Relaxed surfaces of NiMnIn2O6 (P21/c)

Miller indices refer to the conventional cell with roughly a = 5.2 Å, b = 5.4 Å, c = 9.3 Å, beta = 123.8°. A slab's termination, or an adsorbate's site, needn't be the most stable one. Unless it was free, the lattice is the bulk crystal's, which may come from another functional.

A (111) slab with H added as an adsorbate (1 H, 12 In, 6 Mn, 6 Ni and 36 O atoms, net moment 31 μB), relaxed in r2SCAN with the first 35 atoms held:
61
Lattice="7.4068 0 0 -0.3106 10.5577 0 0 0 21.7925" pbc="T T F"
O 7.118 7.197 6.003
O 0.223 1.793 6.071
O 3.053 3.863 6.059
O 3.292 8.794 6.252
O 5.324 10.291 6.406
O 5.478 4.682 6.815
In 5.408 8.13 6.766
In 1.443 8.055 6.902
In 5.968 2.654 7.003
Mn 3.657 5.148 7.04
Ni -0.097 5.495 7.016
Mn 3.633 10.443 7.044
Ni 0.028 0.162 7.109
In 1.953 2.44 7.109
O 1.913 5.958 7.163
O 2.055 0.087 7.434
O 4.107 1.739 7.523
O 0.397 3.757 8.029
O 4.375 6.799 8.037
O 6.939 8.975 8.056
O 6.795 1.342 8.634
O 3.465 4.439 8.708
O 3.964 9.789 8.711
O 7.13 6.334 8.857
O 1.777 8.007 9.046
In 1.731 5.637 9.338
O 1.934 2.105 9.403
Mn 0.131 2.793 9.646
Ni 3.834 2.793 9.646
In 5.315 5.577 9.616
Mn -0.024 8.072 9.646
Ni 3.679 8.072 9.646
In 2.354 0.01 9.676
O 5.735 3.481 9.889
In 5.627 10.507 9.954
O 5.579 8.126 10.243
O 0.232 9.804 10.449
O 4.236 1.166 10.553
O 3.386 6.334 10.605
O 0.891 4.234 10.667
O 0.417 7.148 11.235
O 7.273 1.8 11.272
O 2.955 9.308 11.284
O 3.582 3.789 11.924
O 5.602 5.512 11.858
In 5.69 3.086 12.129
Ni 0.215 5.396 12.185
O 5.45 10.126 12.154
Ni 0.354 0.043 12.315
Mn 3.964 0.238 12.342
In 1.653 2.883 12.264
Mn 3.718 5.681 12.279
In 5.915 8.036 12.384
O 2.177 0.883 12.613
In 1.931 7.961 12.559
O 2.019 5.812 12.912
O 4.05 7.327 13.065
O -0.015 3.757 13.203
O 0.23 8.891 13.322
O 4.777 1.625 13.45
H 4.142 2.041 14.041

A (111) slab (12 In, 6 Mn, 6 Ni and 36 O atoms, net moment 30 μB), relaxed in r2SCAN with the first 35 atoms held:
60
Lattice="7.4068 0 0 -0.3106 10.5577 0 0 0 21.7925" pbc="T T F"
O 7.118 7.197 6.003
O 0.223 1.793 6.071
O 3.053 3.863 6.059
O 3.292 8.794 6.252
O 5.324 10.291 6.406
O 5.478 4.682 6.815
In 5.408 8.13 6.766
In 1.443 8.055 6.902
In 5.968 2.654 7.003
Mn 3.657 5.148 7.04
Ni -0.097 5.495 7.016
Mn 3.633 10.443 7.044
Ni 0.028 0.162 7.109
In 1.953 2.44 7.109
O 1.913 5.958 7.163
O 2.055 0.087 7.434
O 4.107 1.739 7.523
O 0.397 3.757 8.029
O 4.375 6.799 8.037
O 6.939 8.975 8.056
O 6.795 1.342 8.634
O 3.465 4.439 8.708
O 3.964 9.789 8.711
O 7.13 6.334 8.857
O 1.777 8.007 9.046
In 1.731 5.637 9.338
O 1.934 2.105 9.403
Mn 0.131 2.793 9.646
Ni 3.834 2.793 9.646
In 5.315 5.577 9.616
Mn -0.024 8.072 9.646
Ni 3.679 8.072 9.646
In 2.354 0.01 9.676
O 5.735 3.481 9.889
In 5.627 10.507 9.954
O 5.581 8.137 10.244
O 0.228 9.81 10.435
O 4.203 1.148 10.585
O 3.393 6.356 10.581
O 0.875 4.244 10.658
O 0.416 7.17 11.238
O 7.271 1.829 11.262
O 2.982 9.344 11.255
O 3.561 3.848 11.767
O 5.613 5.5 11.857
O 5.446 10.184 12.127
In 5.714 3.146 12.182
Ni 0.233 5.424 12.182
Mn 3.725 5.703 12.248
Ni 0.358 0.092 12.276
Mn 4.012 0.438 12.251
In 1.7 2.931 12.288
In 5.918 8.088 12.388
O 2.19 0.904 12.473
In 1.95 8.014 12.528
O 2.034 5.854 12.886
O 4.067 7.35 13.04
O 4.62 1.721 13.234
O 0.038 3.793 13.218
O 0.24 8.948 13.29

A (111) slab (12 In, 6 Mn, 6 Ni and 36 O atoms, net moment 30 μB), relaxed in HSE06+D4 with the first 35 atoms held:
60
Lattice="7.4068 0 0 -0.3106 10.5577 0 0 0 21.7925" pbc="T T F"
O 7.118 7.197 6.003
O 0.223 1.793 6.071
O 3.053 3.863 6.059
O 3.292 8.794 6.252
O 5.324 10.291 6.406
O 5.478 4.682 6.815
In 5.408 8.13 6.766
In 1.443 8.055 6.902
In 5.968 2.654 7.003
Mn 3.657 5.148 7.04
Ni -0.097 5.495 7.016
Mn 3.633 10.443 7.044
Ni 0.028 0.162 7.109
In 1.953 2.44 7.109
O 1.913 5.958 7.163
O 2.055 0.087 7.434
O 4.107 1.739 7.523
O 0.397 3.757 8.029
O 4.375 6.799 8.037
O 6.939 8.975 8.056
O 6.795 1.342 8.634
O 3.465 4.439 8.708
O 3.964 9.789 8.711
O 7.13 6.334 8.857
O 1.777 8.007 9.046
In 1.731 5.637 9.338
O 1.934 2.105 9.403
Mn 0.131 2.793 9.646
Ni 3.834 2.793 9.646
In 5.315 5.577 9.616
Mn -0.024 8.072 9.646
Ni 3.679 8.072 9.646
In 2.354 0.01 9.676
O 5.735 3.481 9.889
In 5.627 10.507 9.954
O 5.6 8.154 10.241
O 0.23 9.805 10.41
O 4.204 1.132 10.572
O 0.882 4.235 10.63
O 3.391 6.332 10.576
O 7.276 1.843 11.242
O 0.415 7.182 11.216
O 2.968 9.365 11.262
O 3.556 3.872 11.799
O 5.596 5.495 11.827
O 5.432 10.2 12.104
Mn 4.014 0.457 12.226
In 5.724 3.164 12.158
Ni 0.231 5.43 12.155
Mn 3.724 5.715 12.227
Ni 0.369 0.105 12.256
In 1.703 2.951 12.266
O 2.211 0.943 12.447
In 5.907 8.126 12.369
In 1.94 8.023 12.493
O 2.052 5.891 12.858
O 4.08 7.358 12.994
O 4.638 1.729 13.189
O 0.043 3.786 13.187
O 0.236 8.941 13.259

A (111) slab with H added as an adsorbate (1 H, 12 In, 6 Mn, 6 Ni and 36 O atoms, net moment 31 μB), relaxed in HSE06+D4 with the first 35 atoms held:
61
Lattice="7.4068 0 0 -0.3106 10.5577 0 0 0 21.7925" pbc="T T F"
O 7.118 7.197 6.003
O 0.223 1.793 6.071
O 3.053 3.863 6.059
O 3.292 8.794 6.252
O 5.324 10.291 6.406
O 5.478 4.682 6.815
In 5.408 8.13 6.766
In 1.443 8.055 6.902
In 5.968 2.654 7.003
Mn 3.657 5.148 7.04
Ni -0.097 5.495 7.016
Mn 3.633 10.443 7.044
Ni 0.028 0.162 7.109
In 1.953 2.44 7.109
O 1.913 5.958 7.163
O 2.055 0.087 7.434
O 4.107 1.739 7.523
O 0.397 3.757 8.029
O 4.375 6.799 8.037
O 6.939 8.975 8.056
O 6.795 1.342 8.634
O 3.465 4.439 8.708
O 3.964 9.789 8.711
O 7.13 6.334 8.857
O 1.777 8.007 9.046
In 1.731 5.637 9.338
O 1.934 2.105 9.403
Mn 0.131 2.793 9.646
Ni 3.834 2.793 9.646
In 5.315 5.577 9.616
Mn -0.024 8.072 9.646
Ni 3.679 8.072 9.646
In 2.354 0.01 9.676
O 5.735 3.481 9.889
In 5.627 10.507 9.954
O 5.599 8.138 10.239
O 0.234 9.797 10.426
O 4.231 1.149 10.525
O 0.901 4.224 10.64
O 3.384 6.31 10.602
O 7.276 1.817 11.248
O 0.419 7.154 11.211
O 2.943 9.323 11.294
O 5.589 5.502 11.827
O 3.581 3.812 11.952
In 5.702 3.111 12.106
O 5.439 10.139 12.138
In 1.661 2.895 12.241
Ni 0.218 5.398 12.16
Ni 0.363 0.053 12.299
Mn 3.964 0.262 12.318
Mn 3.723 5.69 12.258
In 5.908 8.072 12.363
In 1.921 7.964 12.517
O 2.187 0.914 12.592
O 2.043 5.847 12.885
O 4.07 7.328 13.021
O -0.002 3.749 13.173
O 0.228 8.878 13.289
O 4.784 1.651 13.408
H 4.157 2.069 14.002
